Relaxed crystal structures

BaCo2In9 (P6/mmm), relaxed in r2SCAN:
{"group": "P6/mmm", "cell": {"a": 8.692, "c": 4.308}, "sites": [["Ba", "1a", 0, 0, 0], ["Co", "2c", "1/3", "2/3", 0], ["In", "3f", 0.5, 0, 0], ["In", "6m", 0.2105, 0.421, 0.5]]}

KCo2In9 (P6/mmm), relaxed in r2SCAN:
{"group": "P6/mmm", "cell": {"a": 8.751, "c": 4.233}, "sites": [["K", "1a", 0, 0, 0], ["Co", "2c", "1/3", "2/3", 0], ["In", "3f", 0.5, 0, 0], ["In", "6m", 0.2096, 0.4192, 0.5]]}

BaIr2In9 (P6/mmm), relaxed in r2SCAN:
{"group": "P6/mmm", "cell": {"a": 8.92, "c": 4.331}, "sites": [["Ba", "1a", 0, 0, 0], ["Ir", "2c", "1/3", "2/3", 0], ["In", "3f", 0.5, 0, 0], ["In", "6m", 0.2075, 0.415, 0.5]]}

KNi2In9 (P6/mmm), relaxed in r2SCAN:
{"group": "P6/mmm", "cell": {"a": 8.741, "c": 4.339}, "sites": [["K", "1a", 0, 0, 0], ["Ni", "2c", "1/3", "2/3", 0], ["In", "3f", 0.5, 0, 0], ["In", "6m", 0.2089, 0.4178, 0.5]]}

KIr2In9 (P6/mmm), relaxed in r2SCAN:
{"group": "P6/mmm", "cell": {"a": 8.969, "c": 4.268}, "sites": [["K", "1a", 0, 0, 0], ["Ir", "2c", "1/3", "2/3", 0], ["In", "3f", 0.5, 0, 0], ["In", "6m", 0.2067, 0.4134, 0.5]]}

KIr2Cd3In6 (P6/mmm), relaxed in r2SCAN:
{"group": "P6/mmm", "cell": {"a": 9.272, "c": 3.905}, "sites": [["K", "1a", 0, 0, 0], ["Ir", "2c", "1/3", "2/3", 0], ["Cd", "3f", 0.5, 0, 0], ["In", "6m", 0.2063, 0.4126, 0.5]]}

KOs2In9 (P6/mmm), relaxed in r2SCAN:
{"group": "P6/mmm", "cell": {"a": 9.117, "c": 4.117}, "sites": [["K", "1a", 0, 0, 0], ["Os", "2c", "1/3", "2/3", 0], ["In", "3f", 0.5, 0, 0], ["In", "6m", 0.2058, 0.4116, 0.5]]}

KOs2In6Sn3 (P6/mmm), relaxed in r2SCAN:
{"group": "P6/mmm", "cell": {"a": 8.833, "c": 4.43}, "sites": [["K", "1a", 0, 0, 0], ["Os", "2c", "1/3", "2/3", 0], ["Sn", "3f", 0.5, 0, 0], ["In", "6m", 0.2051, 0.4102, 0.5]]}

NaAu5In6 (P6/mmm), relaxed in r2SCAN:
{"group": "P6/mmm", "cell": {"a": 9.336, "c": 3.64}, "sites": [["Na", "1a", 0, 0, 0], ["Au", "2c", "1/3", "2/3", 0], ["Au", "3f", 0.5, 0, 0], ["In", "6m", 0.193, 0.386, 0.5]]}

CaIr2In9 (P6/mmm), relaxed in r2SCAN:
{"group": "P6/mmm", "cell": {"a": 8.939, "c": 4.175}, "sites": [["Ca", "1a", 0, 0, 0], ["Ir", "2c", "1/3", "2/3", 0], ["In", "3f", 0.5, 0, 0], ["In", "6m", 0.203, 0.406, 0.5]]}

LiIr2Hg3In6 (P6/mmm), relaxed in r2SCAN:
{"group": "P6/mmm", "cell": {"a": 9.291, "c": 3.757}, "sites": [["Li", "1a", 0, 0, 0], ["Ir", "2c", "1/3", "2/3", 0], ["Hg", "3f", 0.5, 0, 0], ["In", "6m", 0.2004, 0.4008, 0.5]]}
